Relaxed structures from a DFT study of an O vacancy in amorphous In-Ga-Zn oxide (In:Ga:Zn = 4:1:1)

They can include metastable forms and reference structures, such as a clean host or a free molecule. Learned potentials proposed many of the starting structures, and made any amorphous part.

A periodic cell (Ga12In48O101Zn12, charge +2), relaxed in r2SCAN:
173
Lattice="13.1745 0 0 0 13.1745 0 0 0 13.1745" pbc="T T T"
O 11.923 2.482 0.023
O 7.127 9.485 0.149
In 7.868 0.284 0.227
In 10.307 3.773 0.278
In 5.675 11.022 0.315
Ga 2.946 0.253 0.407
O 1.239 12.833 0.449
Ga 11.008 7.23 0.499
Zn 3.595 8.722 0.525
O 7.634 6.375 0.64
O 4.908 7.246 0.83
O 12.799 7.333 0.808
Ga 6.659 7.921 0.868
Ga 10.786 10.851 0.951
O 6.291 1.771 1.081
O 3.449 1.838 1.2
O 2.137 9.931 1.233
O 12.657 10.494 1.226
O 4.12 12.294 1.327
O 9.046 1.655 1.44
In 0.647 5.579 1.352
O 11.273 12.602 1.402
O 4.382 4.624 1.503
Zn 13.056 2.735 1.663
O 7.034 12.241 1.744
O 12.037 4.497 1.839
O 1.983 7.066 1.949
O 9.281 4.296 2.027
O 4.784 9.768 1.958
O 10.142 7.353 2.117
In 0.495 8.826 2.134
Zn 5.512 0.313 2.212
In 7.576 3.019 2.182
Ga 3.276 3.326 2.184
In 0.091 12.597 2.168
O 1.477 3.767 2.335
O 9.782 10.3 2.424
Ga 3.282 10.952 2.429
In 10.56 0.923 2.621
In 8.481 6.256 2.616
In 5.32 6.088 2.656
O 12.641 1.318 2.832
O 6.815 7.733 2.758
Zn 8.323 11.487 3.007
O 1.862 12.088 3.183
O 6.915 4.881 3.273
Ga 10.361 8.784 3.298
In 10.884 4.343 3.549
O 12.156 8.72 3.618
Ga 2.414 7.211 3.714
In 5.562 9.174 3.846
O 4.802 0.462 4.007
O 3.8 3.263 3.967
O 4.262 7.208 4.042
O 1.665 8.842 4.045
O 6.998 2.274 4.073
O 9.514 12.851 4.056
O 10.259 2.429 4.224
O 7.016 10.816 4.333
O 4.013 10.859 4.258
O 9.49 5.575 4.5
Ga 5.202 2.188 4.619
O 2.094 5.683 4.655
O 9.296 8.439 4.722
In 1.677 3.607 4.807
In 2.764 13.015 4.798
O 12.686 3.925 4.891
In 8.605 1.338 5.206
In 7.693 4.712 5.34
Zn 2.52 9.975 5.296
O 12.552 0.253 5.508
Zn 12.605 8.624 5.455
In 5.749 12.075 5.467
In 10.865 12.156 5.628
O 1.869 1.578 5.696
In 3.951 5.697 5.71
O 6.28 8.459 5.686
In 11.682 2.213 5.847
In 8.028 9.626 5.888
O 5.847 5.176 6.107
Zn 9.698 7.065 6.115
Zn 12.245 5.338 6.195
O 7.169 0.286 6.343
O 11.745 10.348 6.269
O 1.587 11.773 6.294
O 5.076 2.404 6.421
O 8.229 3.028 6.497
O 11.658 7.142 6.471
O 4.146 12.94 6.451
O 10.152 0.791 6.653
O 2.756 4.064 6.681
O 9.228 11.219 6.67
O 0.919 8.633 6.881
O 3.639 9.801 6.869
Ga 0.577 0.325 6.999
O 8.444 5.802 7.109
O 11.185 3.972 7.225
O 3.486 7.073 7.203
O 6.522 10.798 7.3
In 3.254 2.104 7.411
O 9.101 8.562 7.512
In 5.451 8.886 7.531
In 6.677 2.065 7.642
In 0.256 10.55 7.554
O 12.722 1.83 7.736
O 0.329 5.477 7.714
In 3.231 11.739 7.82
Zn 6.336 5.509 7.939
Ga 2.594 8.571 8.027
In 7.924 12.269 7.976
In 9.286 4.179 8.165
In 10.341 10.144 8.196
O 2.041 0.505 8.266
In 2.459 5.478 8.307
In 12.885 7.412 8.322
O 12.663 12.394 8.274
In 10.919 0.802 8.616
In 12.888 3.701 8.649
O 6.477 7.353 8.676
O 1.967 10.277 8.846
O 6.981 3.751 8.944
O 12.184 9.373 8.885
O 4.461 5.298 9.088
O 7.103 0.627 9.158
O 9.641 2.389 9.198
In 8.574 7.514 9.215
O 9.779 12.143 9.186
O 4.213 1.928 9.328
O 1.713 7.307 9.251
O 4.204 8.853 9.342
O 1.739 3.805 9.374
O 4.132 12.125 9.699
O 9.457 5.651 9.823
In 5.19 3.683 10.222
In 4.988 7.085 10.207
O 9.778 9.329 10.154
Zn 13.122 12.243 10.162
In 2.554 0.642 10.328
O 12.389 7.023 10.464
In 5.564 0.231 10.603
O 11.801 0.637 10.57
O 12.156 3.763 10.602
In 3.197 10.383 10.597
In 8.218 2.285 10.684
Zn 11.183 5.514 10.827
In 11.867 9.107 11.008
O 1.661 11.959 11.027
O 7.832 7.674 11.183
In 10.289 12.378 11.289
O 1.091 1.823 11.42
O 6.211 2.168 11.353
In 1.83 3.729 11.414
O 5.954 5.51 11.409
In 1.288 7.159 11.358
Ga 12.415 2.109 11.486
O 12.075 11.194 11.475
O 3.4 7.061 11.672
O 0.836 9.146 11.653
O 9.072 0.774 11.804
In 8.108 5.713 11.868
O 3.838 0.66 12.001
O 3.84 3.705 11.954
In 8.758 9.376 12.033
O 6.518 12.367 12.124
O 8.662 3.732 12.153
O 4.164 10.023 12.337
O 1.251 5.35 12.513
O 10.442 5.795 12.65
In 4.324 5.585 12.813
O 10.678 8.852 12.833
In 0.834 10.921 12.767
O 9.442 11.268 12.841
Zn 4.899 2.23 12.925

A periodic cell (Ga12In48O101Zn12, charge +2), relaxed in HSE06:
173
Lattice="13.1745 0 0 0 13.1745 0 0 0 13.1745" pbc="T T T"
O 11.919 2.515 0.005
O 7.126 9.471 0.122
In 7.866 0.252 0.239
In 10.355 3.845 0.261
In 5.679 11.009 0.309
Ga 2.964 0.248 0.399
O 1.266 12.804 0.444
Ga 11.008 7.255 0.514
Zn 3.608 8.738 0.549
O 7.616 6.359 0.631
O 4.917 7.248 0.821
O 12.779 7.33 0.877
Ga 6.667 7.921 0.873
Ga 10.805 10.848 0.959
O 6.295 1.761 1.074
O 3.438 1.851 1.166
O 12.677 10.486 1.219
In 0.647 5.582 1.337
O 2.143 9.924 1.265
O 4.125 12.287 1.321
O 11.299 12.579 1.441
O 9.007 1.55 1.516
O 4.375 4.641 1.501
Zn 13.055 2.739 1.657
O 7.031 12.211 1.738
O 12.031 4.504 1.85
O 9.283 4.244 2.004
O 1.971 7.058 1.954
O 4.812 9.772 1.951
O 10.096 7.368 2.107
Zn 5.523 0.292 2.21
In 7.59 2.969 2.19
Ga 3.271 3.33 2.167
In 0.492 8.824 2.159
In 0.117 12.598 2.153
O 1.479 3.781 2.281
O 9.779 10.295 2.415
Ga 3.292 10.955 2.432
In 10.576 0.897 2.641
In 8.483 6.207 2.581
In 5.334 6.082 2.651
O 12.646 1.306 2.806
O 6.818 7.716 2.755
Zn 8.329 11.486 3.016
O 1.873 12.104 3.19
O 6.922 4.862 3.256
Ga 10.34 8.783 3.3
In 10.883 4.31 3.546
O 12.134 8.742 3.621
Ga 2.421 7.186 3.706
In 5.572 9.171 3.842
O 3.778 3.209 3.949
O 4.811 0.435 4.01
O 4.27 7.192 4.028
O 6.992 2.253 4.073
O 1.646 8.795 4.07
O 9.535 12.844 4.088
O 10.28 2.413 4.236
O 4.007 10.81 4.242
O 7.015 10.817 4.348
O 9.489 5.551 4.459
Ga 5.195 2.164 4.617
O 2.135 5.649 4.641
O 9.303 8.462 4.749
In 1.694 3.596 4.832
In 2.757 13.012 4.812
O 12.698 3.913 4.904
In 8.615 1.336 5.205
In 7.695 4.712 5.323
Zn 2.528 9.949 5.295
O 12.546 0.276 5.543
Zn 12.578 8.647 5.463
In 5.766 12.079 5.471
O 1.889 1.58 5.701
In 3.955 5.712 5.724
O 6.269 8.495 5.698
In 10.868 12.173 5.664
In 11.682 2.222 5.874
In 8.028 9.634 5.903
O 5.845 5.173 6.079
Zn 9.695 7.077 6.123
Zn 12.241 5.334 6.206
O 7.187 0.282 6.337
O 11.747 10.379 6.292
O 1.578 11.782 6.31
O 5.078 2.359 6.423
O 4.146 12.891 6.43
O 8.226 3.03 6.472
O 11.657 7.145 6.476
O 10.154 0.802 6.671
O 2.762 4.062 6.696
O 9.231 11.216 6.694
O 0.909 8.656 6.9
O 3.636 9.799 6.884
Ga 0.57 0.331 7.026
O 8.444 5.787 7.073
O 11.176 3.969 7.235
O 3.452 7.064 7.204
O 6.537 10.803 7.312
In 3.26 2.11 7.413
O 9.091 8.57 7.538
In 5.46 8.921 7.546
In 6.699 2.067 7.628
In 0.254 10.562 7.574
O 0.317 5.487 7.723
O 12.715 1.844 7.764
In 3.215 11.743 7.816
Zn 6.349 5.518 7.913
Ga 2.59 8.58 8.031
In 7.927 12.277 7.977
In 9.276 4.183 8.155
In 10.335 10.149 8.211
O 2.051 0.517 8.266
In 2.442 5.484 8.303
In 12.884 7.428 8.315
O 12.678 12.403 8.293
In 10.908 0.823 8.632
In 12.883 3.718 8.66
O 6.471 7.362 8.678
O 6.951 3.761 8.903
O 12.175 9.383 8.885
O 1.978 10.286 8.858
O 7.065 0.613 9.132
O 4.447 5.29 9.07
O 9.578 2.38 9.178
O 1.708 7.317 9.245
In 8.564 7.532 9.231
O 9.778 12.163 9.191
O 4.165 1.957 9.341
O 4.211 8.855 9.342
O 1.703 3.872 9.411
O 4.143 12.139 9.68
O 9.439 5.662 9.791
In 5.19 3.685 10.197
In 4.948 7.06 10.165
O 9.78 9.362 10.167
Zn 13.121 12.259 10.184
In 2.555 0.653 10.327
O 12.381 7.04 10.437
In 5.571 0.233 10.603
O 11.782 0.655 10.579
O 12.085 3.757 10.569
In 3.236 10.416 10.583
In 8.234 2.287 10.718
Zn 11.165 5.543 10.804
In 11.867 9.117 11.004
O 1.676 11.961 11.029
O 7.893 7.671 11.199
O 6.219 2.178 11.32
In 1.286 7.155 11.334
In 10.289 12.378 11.286
O 1.089 1.858 11.396
In 1.864 3.745 11.43
O 5.963 5.523 11.38
Ga 12.412 2.137 11.471
O 12.076 11.2 11.475
O 3.392 6.999 11.638
O 0.796 9.116 11.689
O 9.047 0.75 11.81
O 3.864 3.725 11.947
In 8.098 5.714 11.861
O 3.842 0.658 11.986
In 8.78 9.382 12.046
O 8.706 3.756 12.139
O 6.498 12.37 12.132
O 4.148 10.031 12.336
O 1.192 5.355 12.485
O 10.458 5.83 12.645
In 4.373 5.591 12.805
O 10.693 8.861 12.831
In 0.846 10.901 12.766
O 9.468 11.269 12.841
Zn 4.907 2.227 12.912

A periodic cell (Ga12In48O101Zn12, charge +2), relaxed in r2SCAN:
173
Lattice="13.1745 0 0 0 13.1745 0 0 0 13.1745" pbc="T T T"
O 6.908 9.368 0.055
In 7.746 0.317 0.222
In 10.188 3.739 0.283
In 5.639 11.029 0.328
Zn 3.615 8.653 0.373
Ga 2.898 0.161 0.488
Ga 10.935 7.158 0.509
O 1.182 12.741 0.453
O 7.804 6.628 0.583
O 12.749 7.253 0.694
O 1.274 3.388 0.761
Ga 10.695 10.699 0.857
Ga 6.502 7.868 1.008
O 4.839 7.017 1.053
O 6.246 1.795 1.165
In 0.528 5.451 1.221
O 2.082 9.75 1.25
O 12.6 10.37 1.168
O 8.982 1.666 1.358
Zn 12.857 2.506 1.351
O 4.073 12.204 1.394
O 11.19 12.465 1.373
O 3.495 1.623 1.459
O 3.67 4.602 1.526
O 11.986 4.299 1.813
O 6.97 12.243 1.765
O 4.723 9.686 1.899
O 9.203 4.344 2.018
Ga 2.684 3.13 2.051
In 0.452 8.654 2.131
In 0.001 12.35 2.128
Zn 5.361 0.347 2.234
In 7.579 3.027 2.225
O 10.214 7.22 2.197
O 1.616 6.792 2.347
O 9.685 10.197 2.354
Ga 3.197 10.83 2.403
In 10.425 0.797 2.536
In 8.391 6.316 2.636
O 12.595 1.171 2.714
In 4.914 5.603 2.796
O 6.856 7.856 2.843
Zn 8.307 11.463 2.982
O 6.82 4.932 3.183
O 1.794 11.993 3.171
Ga 10.343 8.739 3.273
O 1.516 3.062 3.481
In 10.799 4.285 3.572
O 12.131 8.803 3.592
In 5.588 9.286 3.743
O 10.257 2.295 4.022
O 4.242 3.652 3.977
O 4.109 7.098 4.038
O 4.846 0.569 4.094
Ga 2.204 7.085 4.052
O 9.513 12.762 4.067
O 7.164 2.48 4.231
O 1.601 8.808 4.175
O 4 10.871 4.233
O 7.009 10.811 4.36
O 9.389 5.55 4.487
In 13.046 2.056 4.588
Ga 5.341 2.311 4.64
O 9.288 8.347 4.699
In 2.761 12.904 4.787
O 12.321 3.964 4.987
In 2.485 3.869 5.119
O 1.648 5.768 5.163
In 8.83 1.399 5.272
Zn 2.526 9.968 5.347
In 7.751 4.61 5.352
Zn 12.711 8.668 5.401
O 12.557 0.233 5.525
In 5.809 12.172 5.485
In 10.88 12.119 5.634
O 1.777 1.386 5.735
O 6.12 8.579 5.748
In 8.067 9.569 5.837
Zn 12.978 5.514 5.892
In 4.969 6.873 5.913
Zn 9.882 6.986 6.058
O 5.962 5.153 6.194
O 11.813 10.337 6.23
O 7.201 0.385 6.266
O 1.67 11.615 6.258
O 11.837 7.083 6.351
O 5.099 2.466 6.461
O 4.146 12.966 6.506
O 8.351 3.032 6.633
O 9.269 11.084 6.604
O 9.907 0.463 6.861
O 0.963 8.624 6.929
O 3.737 9.777 6.925
Ga 0.513 0.453 7.074
O 2.493 3.68 7.161
O 8.676 5.794 7.176
O 3.445 7.063 7.2
O 6.625 10.957 7.281
O 9.105 8.513 7.445
In 3.389 1.799 7.455
In 6.716 2.056 7.645
In 0.251 10.542 7.566
O 12.71 1.965 7.785
O 0.285 5.365 7.798
In 5.594 9.261 7.827
In 3.188 11.713 7.834
In 8.176 12.428 7.845
Ga 2.622 8.576 8.029
Zn 6.209 5.389 8.095
In 10.309 10.072 8.215
O 12.674 12.419 8.235
O 2.005 0.428 8.325
In 2.612 5.474 8.316
In 12.904 7.355 8.294
In 9.1 4.197 8.378
In 10.998 0.913 8.531
O 6.434 7.375 8.486
In 0.238 3.573 8.826
O 12.158 9.336 8.873
O 1.985 10.239 8.862
O 6.97 3.736 9.017
O 7.16 0.649 9.147
In 8.536 7.437 9.108
O 4.564 5.363 9.209
O 1.776 7.306 9.208
O 9.791 11.984 9.193
O 9.693 2.45 9.252
O 4.233 1.851 9.42
O 4.333 8.911 9.477
O 4.113 12.115 9.704
O 1.889 4.237 9.861
O 9.364 5.661 9.955
O 9.704 9.103 10.16
Zn 13.024 12.212 10.164
In 2.497 0.592 10.402
In 5.111 3.671 10.361
O 12.402 6.988 10.427
In 5.265 7.201 10.399
O 11.681 0.564 10.506
O 12.104 3.758 10.491
In 5.536 0.253 10.567
In 3.166 10.389 10.618
In 8.187 2.223 10.708
Zn 11.197 5.49 10.817
O 7.486 7.635 10.999
In 11.806 9.016 11.003
O 1.576 11.93 11.007
O 0.93 1.853 11.137
Ga 12.246 2.099 11.341
In 1.386 7.187 11.26
In 10.194 12.293 11.256
O 6.185 2.126 11.407
O 11.997 11.116 11.461
O 5.853 5.453 11.585
O 0.801 9.124 11.579
O 8.996 0.691 11.795
In 1.767 3.62 11.838
O 3.552 7.386 11.798
In 8.01 5.707 11.894
In 8.605 9.226 12.022
O 3.74 0.665 12.087
O 3.843 3.619 12.084
O 8.553 3.717 12.147
O 6.424 12.395 12.133
O 4.005 10.211 12.421
O 1.627 5.605 12.552
O 10.42 5.732 12.626
In 0.797 10.834 12.735
O 10.562 8.779 12.843
O 9.335 11.135 12.769
In 4.015 5.608 12.858
Zn 4.846 2.196 13.03
O 11.627 2.308 13.027

A periodic cell (Ga12In48O101Zn12, charge +2), relaxed in HSE06:
173
Lattice="13.1745 0 0 0 13.1745 0 0 0 13.1745" pbc="T T T"
O 6.918 9.362 0.053
In 7.735 0.298 0.235
In 10.198 3.787 0.262
In 5.642 11.017 0.322
Zn 3.617 8.653 0.381
O 1.204 12.713 0.446
Ga 2.912 0.147 0.47
Ga 10.922 7.173 0.513
O 7.783 6.603 0.576
O 12.725 7.26 0.717
O 1.255 3.416 0.752
Ga 10.71 10.722 0.879
Ga 6.507 7.865 1.014
O 4.853 7.001 1.056
O 6.247 1.788 1.166
In 0.512 5.472 1.198
O 12.611 10.387 1.157
Zn 12.833 2.534 1.347
O 2.087 9.74 1.273
O 3.479 1.629 1.418
O 8.958 1.588 1.401
O 4.077 12.198 1.388
O 11.215 12.47 1.424
O 3.667 4.598 1.523
O 11.98 4.325 1.817
O 6.97 12.218 1.764
O 4.748 9.686 1.889
Ga 2.665 3.127 2.012
O 9.203 4.304 1.997
In 0.44 8.66 2.125
In 0.027 12.37 2.119
Zn 5.372 0.329 2.237
In 7.599 2.981 2.246
O 10.16 7.241 2.177
O 1.599 6.799 2.324
O 9.692 10.208 2.361
Ga 3.204 10.827 2.401
In 10.431 0.79 2.57
In 8.379 6.275 2.607
O 12.602 1.19 2.715
In 4.927 5.566 2.792
O 6.874 7.86 2.841
Zn 8.316 11.472 3.002
O 6.828 4.906 3.163
O 1.804 12.015 3.173
Ga 10.323 8.736 3.274
O 1.573 3.029 3.493
In 10.795 4.259 3.569
O 12.114 8.781 3.564
In 5.625 9.309 3.727
O 10.21 2.299 4.017
O 4.288 3.661 4
O 4.091 7.034 4.027
Ga 2.193 7.069 4.023
O 4.86 0.554 4.101
O 9.533 12.761 4.102
O 7.17 2.456 4.238
O 1.569 8.775 4.203
O 3.988 10.824 4.211
O 9.386 5.536 4.448
O 7.013 10.822 4.387
In 13.103 2.051 4.58
Ga 5.355 2.296 4.651
O 9.303 8.377 4.732
In 2.761 12.885 4.804
O 12.328 3.936 4.962
In 2.533 3.897 5.095
O 1.636 5.751 5.128
In 8.833 1.396 5.293
Zn 2.532 9.947 5.347
In 7.773 4.628 5.372
Zn 12.719 8.682 5.378
O 12.548 0.271 5.547
In 5.827 12.181 5.509
O 6.11 8.584 5.737
In 10.894 12.129 5.665
O 1.783 1.362 5.751
Zn 12.979 5.495 5.88
In 4.952 6.888 5.889
In 8.07 9.575 5.867
Zn 9.899 6.997 6.062
O 5.982 5.196 6.177
O 11.853 10.364 6.198
O 7.22 0.371 6.285
O 11.858 7.084 6.345
O 1.682 11.589 6.258
O 5.11 2.421 6.473
O 4.148 12.931 6.496
O 8.338 3.03 6.634
O 9.29 11.078 6.634
O 9.91 0.464 6.887
O 3.741 9.769 6.943
O 0.967 8.631 6.96
Ga 0.505 0.477 7.09
O 2.549 3.7 7.122
O 8.715 5.769 7.138
O 3.46 7.058 7.211
O 6.646 10.931 7.291
In 3.385 1.811 7.459
O 9.091 8.517 7.478
In 0.251 10.545 7.565
In 6.728 2.05 7.652
O 12.712 1.976 7.83
O 0.295 5.371 7.79
In 5.592 9.25 7.825
In 3.177 11.709 7.83
In 8.181 12.42 7.859
Ga 2.622 8.574 8.036
Zn 6.165 5.396 8.085
In 10.291 10.071 8.247
O 12.688 12.423 8.234
O 2.015 0.434 8.324
In 2.608 5.466 8.311
In 12.91 7.364 8.277
In 9.056 4.208 8.388
In 10.99 0.951 8.54
O 6.436 7.375 8.503
In 0.2 3.609 8.836
O 12.142 9.35 8.861
O 2 10.239 8.878
O 6.941 3.746 8.994
O 7.145 0.64 9.142
In 8.52 7.46 9.138
O 9.654 2.462 9.249
O 4.543 5.364 9.222
O 1.784 7.295 9.21
O 9.77 11.971 9.214
O 4.21 1.86 9.425
O 4.36 8.92 9.493
O 4.13 12.127 9.681
O 1.883 4.203 9.834
O 9.333 5.676 9.943
O 9.694 9.11 10.176
Zn 13.019 12.218 10.16
In 2.487 0.607 10.397
In 5.099 3.671 10.353
O 12.389 7.002 10.384
In 5.253 7.201 10.399
O 11.663 0.584 10.503
O 12.08 3.762 10.484
In 5.533 0.262 10.567
In 3.217 10.427 10.604
In 8.191 2.216 10.732
Zn 11.179 5.516 10.8
O 7.486 7.641 11.016
In 11.797 9.019 10.995
O 1.586 11.935 10.999
O 0.929 1.863 11.168
In 1.389 7.204 11.248
Ga 12.246 2.11 11.342
In 10.191 12.297 11.256
O 6.183 2.14 11.385
O 11.993 11.124 11.444
O 5.843 5.461 11.573
O 0.743 9.101 11.614
O 8.968 0.669 11.799
In 1.772 3.637 11.825
O 3.547 7.369 11.806
In 7.98 5.708 11.887
In 8.616 9.231 12.039
O 3.737 0.66 12.065
O 3.839 3.637 12.078
O 8.571 3.735 12.125
O 6.397 12.408 12.146
O 4.004 10.208 12.416
O 1.586 5.61 12.518
O 10.433 5.749 12.619
In 0.786 10.833 12.715
O 10.562 8.773 12.825
O 9.367 11.137 12.774
In 4.025 5.61 12.863
Zn 4.845 2.193 13.025
O 11.607 2.341 13.018

A periodic cell (Ga12In48O101Zn12), relaxed in r2SCAN:
173
Lattice="13.1745 0 0 0 13.1745 0 0 0 13.1745" pbc="T T T"
O 6.935 9.396 0.027
In 7.73 0.344 0.198
In 10.252 3.763 0.253
Zn 3.652 8.647 0.35
In 5.648 11.043 0.304
Ga 2.896 0.171 0.438
O 1.193 12.717 0.448
O 7.864 6.67 0.542
Ga 10.969 7.163 0.514
O 12.78 7.259 0.73
O 1.32 3.418 0.764
Ga 10.723 10.694 0.851
O 4.893 7.016 1.005
Ga 6.542 7.892 0.978
O 6.235 1.829 1.12
In 0.564 5.441 1.185
O 12.623 10.356 1.178
O 2.104 9.715 1.257
O 3.492 1.63 1.418
O 8.962 1.628 1.385
Zn 12.918 2.514 1.359
O 4.067 12.214 1.363
O 11.212 12.464 1.385
O 3.74 4.596 1.458
O 6.968 12.26 1.741
O 12.002 4.305 1.774
O 4.766 9.693 1.846
O 9.23 4.353 1.991
Ga 2.754 3.153 2.085
In 0.012 12.348 2.128
Zn 5.344 0.382 2.192
In 7.594 3.033 2.199
O 10.257 7.225 2.214
In 0.502 8.62 2.186
O 1.671 6.744 2.336
O 9.7 10.204 2.349
Ga 3.221 10.822 2.369
In 10.463 0.822 2.528
In 8.422 6.331 2.613
O 12.646 1.185 2.738
In 4.941 5.618 2.763
O 6.938 7.907 2.798
Zn 8.311 11.482 2.958
O 6.855 4.958 3.134
O 1.793 11.966 3.152
Ga 10.36 8.756 3.287
O 1.583 3.136 3.522
In 10.813 4.293 3.534
O 12.149 8.838 3.615
In 5.57 9.242 3.721
O 4.252 3.663 3.863
O 10.237 2.327 3.993
O 4.26 7.228 3.973
O 4.856 0.571 4.057
Ga 2.306 6.909 4.064
O 9.536 12.776 4.055
O 7.155 2.51 4.212
O 1.627 8.613 4.213
O 3.965 10.799 4.184
O 6.991 10.826 4.322
O 9.397 5.54 4.512
In 0.024 2.084 4.598
Ga 5.306 2.34 4.602
O 9.278 8.373 4.696
In 2.749 12.836 4.788
O 12.411 4.019 4.88
In 2.469 4.429 4.953
In 8.849 1.417 5.259
In 7.718 4.587 5.311
Zn 2.522 9.865 5.324
Zn 12.679 8.596 5.432
O 12.541 0.286 5.546
In 5.84 12.216 5.452
In 10.898 12.146 5.644
O 6.148 8.595 5.745
O 1.763 1.295 5.757
In 8.054 9.618 5.815
In 4.995 6.891 5.918
O 5.914 5.121 6.134
Zn 9.742 7.014 6.112
O 7.246 0.392 6.244
O 11.799 10.34 6.235
O 1.689 11.511 6.205
Zn 12.193 5.208 6.332
O 5.145 2.397 6.428
O 11.698 7.13 6.416
O 4.15 12.927 6.451
O 8.395 3.055 6.609
O 9.279 11.105 6.588
O 9.921 0.482 6.877
O 2.671 3.783 6.886
O 0.947 8.619 6.922
O 3.75 9.75 6.907
Ga 0.493 0.502 7.112
O 3.375 7.046 7.088
O 8.455 5.825 7.223
In 3.341 1.872 7.345
O 6.639 10.982 7.258
O 9.043 8.548 7.455
In 0.257 10.54 7.547
In 6.762 2.083 7.63
O 0.576 5.487 7.555
In 5.607 9.295 7.817
In 3.188 11.707 7.796
In 8.198 12.444 7.843
O 12.753 1.98 7.878
O 11.303 4.68 8.015
Zn 6.363 5.386 8.033
Ga 2.634 8.554 8.013
In 10.322 10.059 8.19
O 12.687 12.414 8.235
O 2.038 0.41 8.288
In 9.328 4.23 8.293
In 2.634 5.41 8.262
In 12.933 7.321 8.261
In 11.009 0.972 8.546
O 6.398 7.403 8.456
In 13.074 3.834 8.793
O 1.992 10.233 8.841
O 12.17 9.331 8.861
O 6.966 3.71 9.02
O 7.142 0.635 9.118
O 4.594 5.376 9.137
In 8.501 7.424 9.102
O 1.828 7.295 9.207
O 9.79 11.948 9.197
O 9.656 2.416 9.273
O 4.189 1.868 9.351
O 4.327 8.917 9.455
O 1.773 4.121 9.71
O 4.142 12.101 9.658
O 9.276 5.664 10.018
O 9.722 9.068 10.155
Zn 13.037 12.207 10.159
In 5.106 3.668 10.28
In 5.258 7.191 10.35
In 2.5 0.633 10.354
O 12.425 6.967 10.389
In 5.535 0.256 10.53
O 11.698 0.562 10.52
In 3.182 10.412 10.588
In 8.17 2.276 10.698
O 12.226 3.783 10.782
Zn 11.157 5.497 10.759
O 7.443 7.67 10.979
In 11.813 9.007 10.975
O 1.598 11.935 10.992
In 1.406 7.208 11.231
In 10.194 12.308 11.248
O 0.973 1.751 11.329
Ga 12.299 2.038 11.439
O 6.164 2.131 11.375
O 5.854 5.442 11.549
O 12.005 11.113 11.457
O 0.782 9.12 11.576
In 1.696 3.649 11.737
O 8.974 0.701 11.768
O 3.569 7.392 11.782
In 8.001 5.707 11.866
O 3.76 0.652 12.044
O 3.796 3.63 11.982
In 8.626 9.218 12.004
O 6.426 12.4 12.103
O 8.549 3.714 12.203
O 3.998 10.223 12.403
O 1.634 5.611 12.495
O 10.468 5.747 12.623
In 0.801 10.824 12.727
In 4.03 5.596 12.807
O 10.588 8.777 12.841
O 9.366 11.131 12.761
Zn 4.816 2.229 12.976
O 11.603 2.2 13.118
